Relaxed structures from a DFT study of a single Cu adatom on Cu(100) under 1.5% of biaxial tension

They can include metastable forms and reference structures, such as a clean host or a free molecule. Learned potentials proposed many of the starting structures, and made any amorphous part.

A clean slab (Cu80), relaxed in r2SCAN+rVV10 with the first 32 atoms held:
80
Lattice="10.222 0 0 0 10.222 0 0 0 22.6" pbc="T T F"
Cu 0 0 2
Cu 2.555 0 2
Cu 5.111 0 2
Cu 7.667 0 2
Cu 0 2.555 2
Cu 2.555 2.555 2
Cu 5.111 2.555 2
Cu 7.667 2.555 2
Cu 0 5.111 2
Cu 2.555 5.111 2
Cu 5.111 5.111 2
Cu 7.667 5.111 2
Cu 0 7.667 2
Cu 2.555 7.667 2
Cu 5.111 7.667 2
Cu 7.667 7.667 2
Cu 1.278 1.278 3.78
Cu 3.833 1.278 3.78
Cu 6.389 1.278 3.78
Cu 8.944 1.278 3.78
Cu 1.278 3.833 3.78
Cu 3.833 3.833 3.78
Cu 6.389 3.833 3.78
Cu 8.944 3.833 3.78
Cu 1.278 6.389 3.78
Cu 3.833 6.389 3.78
Cu 6.389 6.389 3.78
Cu 8.944 6.389 3.78
Cu 1.278 8.944 3.78
Cu 3.833 8.944 3.78
Cu 6.389 8.944 3.78
Cu 8.944 8.944 3.78
Cu 0 0 5.529
Cu 2.555 0 5.529
Cu 5.111 0 5.529
Cu 7.667 0 5.529
Cu 0 2.555 5.529
Cu 2.555 2.555 5.529
Cu 5.111 2.555 5.529
Cu 7.667 2.555 5.529
Cu 0 5.111 5.529
Cu 2.555 5.111 5.529
Cu 5.111 5.111 5.529
Cu 7.667 5.111 5.529
Cu 0 7.667 5.529
Cu 2.555 7.667 5.529
Cu 5.111 7.667 5.529
Cu 7.667 7.667 5.529
Cu 1.278 1.278 7.283
Cu 3.833 1.278 7.283
Cu 6.389 1.278 7.283
Cu 8.944 1.278 7.283
Cu 1.278 3.833 7.283
Cu 3.833 3.833 7.283
Cu 6.389 3.833 7.283
Cu 8.944 3.833 7.283
Cu 1.278 6.389 7.283
Cu 3.833 6.389 7.283
Cu 6.389 6.389 7.283
Cu 8.944 6.389 7.283
Cu 1.278 8.944 7.283
Cu 3.833 8.944 7.283
Cu 6.389 8.944 7.283
Cu 8.944 8.944 7.283
Cu 0 0 8.97
Cu 2.555 0 8.97
Cu 5.111 0 8.97
Cu 7.667 0 8.97
Cu 0 2.555 8.97
Cu 2.555 2.555 8.97
Cu 5.111 2.555 8.97
Cu 7.667 2.555 8.97
Cu 0 5.111 8.97
Cu 2.555 5.111 8.97
Cu 5.111 5.111 8.97
Cu 7.667 5.111 8.97
Cu 0 7.667 8.97
Cu 2.555 7.667 8.97
Cu 5.111 7.667 8.97
Cu 7.667 7.667 8.97

A clean slab (Cu80), relaxed in PBEsol with the first 32 atoms held:
80
Lattice="10.2312 0 0 0 10.2312 0 0 0 22.6203" pbc="T T F"
Cu 0 0 2.002
Cu 2.558 0 2.002
Cu 5.116 0 2.002
Cu 7.673 0 2.002
Cu 0 2.558 2.002
Cu 2.558 2.558 2.002
Cu 5.116 2.558 2.002
Cu 7.673 2.558 2.002
Cu 0 5.116 2.002
Cu 2.558 5.116 2.002
Cu 5.116 5.116 2.002
Cu 7.673 5.116 2.002
Cu 0 7.673 2.002
Cu 2.558 7.673 2.002
Cu 5.116 7.673 2.002
Cu 7.673 7.673 2.002
Cu 1.279 1.279 3.784
Cu 3.837 1.279 3.784
Cu 6.394 1.279 3.784
Cu 8.952 1.279 3.784
Cu 1.279 3.837 3.784
Cu 3.837 3.837 3.784
Cu 6.394 3.837 3.784
Cu 8.952 3.837 3.784
Cu 1.279 6.394 3.784
Cu 3.837 6.394 3.784
Cu 6.394 6.394 3.784
Cu 8.952 6.394 3.784
Cu 1.279 8.952 3.784
Cu 3.837 8.952 3.784
Cu 6.394 8.952 3.784
Cu 8.952 8.952 3.784
Cu 0 0 5.532
Cu 2.558 0 5.532
Cu 5.116 0 5.532
Cu 7.673 0 5.532
Cu 0 2.558 5.532
Cu 2.558 2.558 5.532
Cu 5.116 2.558 5.532
Cu 7.673 2.558 5.532
Cu 0 5.116 5.532
Cu 2.558 5.116 5.532
Cu 5.116 5.116 5.532
Cu 7.673 5.116 5.532
Cu 0 7.673 5.532
Cu 2.558 7.673 5.532
Cu 5.116 7.673 5.532
Cu 7.673 7.673 5.532
Cu 1.279 1.279 7.285
Cu 3.837 1.279 7.285
Cu 6.394 1.279 7.285
Cu 8.952 1.279 7.285
Cu 1.279 3.837 7.285
Cu 3.837 3.837 7.285
Cu 6.394 3.837 7.285
Cu 8.952 3.837 7.285
Cu 1.279 6.394 7.285
Cu 3.837 6.394 7.285
Cu 6.394 6.394 7.285
Cu 8.952 6.394 7.285
Cu 1.279 8.952 7.285
Cu 3.837 8.952 7.285
Cu 6.394 8.952 7.285
Cu 8.952 8.952 7.285
Cu 0 0 8.971
Cu 2.558 0 8.971
Cu 5.116 0 8.971
Cu 7.673 0 8.971
Cu 0 2.558 8.971
Cu 2.558 2.558 8.971
Cu 5.116 2.558 8.971
Cu 7.673 2.558 8.971
Cu 0 5.116 8.971
Cu 2.558 5.116 8.971
Cu 5.116 5.116 8.971
Cu 7.673 5.116 8.971
Cu 0 7.673 8.971
Cu 2.558 7.673 8.971
Cu 5.116 7.673 8.971
Cu 7.673 7.673 8.971

A clean slab (Cu80), relaxed in RPBE with the first 32 atoms held:
80
Lattice="10.545 0 0 0 10.545 0 0 0 23.3142" pbc="T T F"
Cu 0 0 2.063
Cu 2.636 0 2.063
Cu 5.272 0 2.063
Cu 7.909 0 2.063
Cu 0 2.636 2.063
Cu 2.636 2.636 2.063
Cu 5.272 2.636 2.063
Cu 7.909 2.636 2.063
Cu 0 5.272 2.063
Cu 2.636 5.272 2.063
Cu 5.272 5.272 2.063
Cu 7.909 5.272 2.063
Cu 0 7.909 2.063
Cu 2.636 7.909 2.063
Cu 5.272 7.909 2.063
Cu 7.909 7.909 2.063
Cu 1.318 1.318 3.9
Cu 3.954 1.318 3.9
Cu 6.591 1.318 3.9
Cu 9.227 1.318 3.9
Cu 1.318 3.954 3.9
Cu 3.954 3.954 3.9
Cu 6.591 3.954 3.9
Cu 9.227 3.954 3.9
Cu 1.318 6.591 3.9
Cu 3.954 6.591 3.9
Cu 6.591 6.591 3.9
Cu 9.227 6.591 3.9
Cu 1.318 9.227 3.9
Cu 3.954 9.227 3.9
Cu 6.591 9.227 3.9
Cu 9.227 9.227 3.9
Cu 0 0 5.702
Cu 2.636 0 5.702
Cu 5.272 0 5.702
Cu 7.909 0 5.702
Cu 0 2.636 5.702
Cu 2.636 2.636 5.702
Cu 5.272 2.636 5.702
Cu 7.909 2.636 5.702
Cu 0 5.272 5.702
Cu 2.636 5.272 5.702
Cu 5.272 5.272 5.702
Cu 7.909 5.272 5.702
Cu 0 7.909 5.702
Cu 2.636 7.909 5.702
Cu 5.272 7.909 5.702
Cu 7.909 7.909 5.702
Cu 1.318 1.318 7.51
Cu 3.954 1.318 7.51
Cu 6.591 1.318 7.51
Cu 9.227 1.318 7.51
Cu 1.318 3.954 7.51
Cu 3.954 3.954 7.51
Cu 6.591 3.954 7.51
Cu 9.227 3.954 7.51
Cu 1.318 6.591 7.51
Cu 3.954 6.591 7.51
Cu 6.591 6.591 7.51
Cu 9.227 6.591 7.51
Cu 1.318 9.227 7.51
Cu 3.954 9.227 7.51
Cu 6.591 9.227 7.51
Cu 9.227 9.227 7.51
Cu 0 0 9.246
Cu 2.636 0 9.246
Cu 5.272 0 9.246
Cu 7.909 0 9.246
Cu 0 2.636 9.246
Cu 2.636 2.636 9.246
Cu 5.272 2.636 9.246
Cu 7.909 2.636 9.246
Cu 0 5.272 9.246
Cu 2.636 5.272 9.246
Cu 5.272 5.272 9.246
Cu 7.909 5.272 9.246
Cu 0 7.909 9.246
Cu 2.636 7.909 9.246
Cu 5.272 7.909 9.246
Cu 7.909 7.909 9.246
